Relaxed crystal structures

Ba3MgNb2O9 (P-3m1), relaxed in PBE:
{"group": "P-3m1", "cell": {"a": 5.824, "c": 7.148}, "sites": [["Ba", "1a", 0, 0, 0], ["Ba", "2d", "1/3", "2/3", 0.332], ["Mg", "1b", 0, 0, 0.5], ["Nb", "2d", "1/3", "2/3", 0.8211], ["O", "3e", 0.5, 0, 0], ["O", "6i", 0.172, 0.828, 0.6748]]}

Tm3NbO7 (Amm2), relaxed in PBE:
{"group": "Amm2", "cell": {"a": 3.675, "b": 7.493, "c": 10.429}, "sites": [["Tm", "2a", 0, 0, 0], ["Tm", "4e", 0.5, 0.2399, 0.2753], ["Nb", "2a", 0, 0, 0.5111], ["O", "2b", 0.5, 0, 0.1453], ["O", "2b", 0.5, 0, 0.4439], ["O", "2b", 0.5, 0, 0.871], ["O", "4d", 0, 0.1796, 0.643], ["O", "4d", 0, 0.2259, 0.3939]]}

Tb3NbO7 (Amm2), relaxed in PBE:
{"group": "Amm2", "cell": {"a": 3.757, "b": 7.583, "c": 10.632}, "sites": [["Tb", "2a", 0, 0, 0], ["Tb", "4e", 0.5, 0.2399, 0.2724], ["Nb", "2a", 0, 0, 0.5083], ["O", "2b", 0.5, 0, 0.1421], ["O", "2b", 0.5, 0, 0.4485], ["O", "2b", 0.5, 0, 0.871], ["O", "4d", 0, 0.1786, 0.6373], ["O", "4d", 0, 0.221, 0.3905]]}

Tm3NbO7 (Cm), relaxed in PBE:
{"group": "Cm", "cell": {"a": 12.369, "b": 3.687, "c": 6.392, "beta": 99.76}, "sites": [["Nb", "2a", 0, 0, 0], ["Tm", "2a", 0.2265, 0, 0.7371], ["Tm", "2a", 0.7581, 0, 0.2744], ["Tm", "2a", 0.4912, 0, 0.4671], ["O", "2a", 0.1825, 0, 0.0746], ["O", "2a", 0.9442, 0, 0.2915], ["O", "2a", 0.8453, 0, 0.8938], ["O", "2a", 0.0318, 0, 0.7149], ["O", "2a", 0.6683, 0, 0.5484], ["O", "2a", 0.3192, 0, 0.4743], ["O", "2a", 0.5291, 0, 0.0923]]}

Ho3NbO7 (Cm), relaxed in PBE:
{"group": "Cm", "cell": {"a": 12.443, "b": 3.743, "c": 6.404, "beta": 98.85}, "sites": [["Nb", "2a", 0, 0, 0], ["Ho", "2a", 0.2267, 0, 0.736], ["Ho", "2a", 0.7608, 0, 0.2676], ["Ho", "2a", 0.493, 0, 0.4668], ["O", "2a", 0.1773, 0, 0.0749], ["O", "2a", 0.9476, 0, 0.2927], ["O", "2a", 0.844, 0, 0.9019], ["O", "2a", 0.0311, 0, 0.7142], ["O", "2a", 0.6704, 0, 0.5487], ["O", "2a", 0.3191, 0, 0.4666], ["O", "2a", 0.5241, 0, 0.0826]]}

Tb2TmNbO7 (Cm), relaxed in PBE:
{"group": "Cm", "cell": {"a": 12.439, "b": 3.764, "c": 6.426, "beta": 98.83}, "sites": [["Nb", "2a", 0, 0, 0], ["Tb", "2a", 0.2263, 0, 0.7356], ["Tb", "2a", 0.7626, 0, 0.2641], ["Tm", "2a", 0.4936, 0, 0.4647], ["O", "2a", 0.174, 0, 0.0752], ["O", "2a", 0.9524, 0, 0.2971], ["O", "2a", 0.8417, 0, 0.9089], ["O", "2a", 0.0287, 0, 0.7138], ["O", "2a", 0.6688, 0, 0.5458], ["O", "2a", 0.3217, 0, 0.4654], ["O", "2a", 0.5202, 0, 0.0786]]}

Ho2TmNbO7 (Cm), relaxed in PBE:
{"group": "Cm", "cell": {"a": 12.391, "b": 3.731, "c": 6.395, "beta": 99.09}, "sites": [["Nb", "2a", 0, 0, 0], ["Ho", "2a", 0.2263, 0, 0.7354], ["Ho", "2a", 0.761, 0, 0.2674], ["Tm", "2a", 0.4927, 0, 0.4656], ["O", "2a", 0.1774, 0, 0.0746], ["O", "2a", 0.9489, 0, 0.2951], ["O", "2a", 0.8428, 0, 0.9032], ["O", "2a", 0.0301, 0, 0.7135], ["O", "2a", 0.6689, 0, 0.5464], ["O", "2a", 0.3205, 0, 0.4681], ["O", "2a", 0.524, 0, 0.0844]]}

TbTm2NbO7 (Cm), relaxed in PBE:
{"group": "Cm", "cell": {"a": 12.394, "b": 3.732, "c": 6.393, "beta": 99.03}, "sites": [["Nb", "2a", 0, 0, 0], ["Tm", "2a", 0.2258, 0, 0.7353], ["Tb", "2a", 0.7609, 0, 0.2664], ["Tm", "2a", 0.4934, 0, 0.4693], ["O", "2a", 0.1793, 0, 0.0704], ["O", "2a", 0.9508, 0, 0.2967], ["O", "2a", 0.844, 0, 0.9036], ["O", "2a", 0.0312, 0, 0.7142], ["O", "2a", 0.6694, 0, 0.5538], ["O", "2a", 0.3213, 0, 0.4747], ["O", "2a", 0.5258, 0, 0.0852]]}

Ba2LaNbO6 (C2/m), relaxed in PBE:
{"group": "I2/m", "cell": {"a": 6.193, "b": 6.127, "c": 8.657, "beta": 90.81}, "sites": [["La", "2a", 0, 0, 0], ["Nb", "2c", 0, 0, 0.5], ["Ba", "4i", 0.5084, 0, 0.2477], ["O", "4i", 0.0747, 0, 0.2736], ["O", "8j", 0.2746, 0.2684, 0.9585]]}
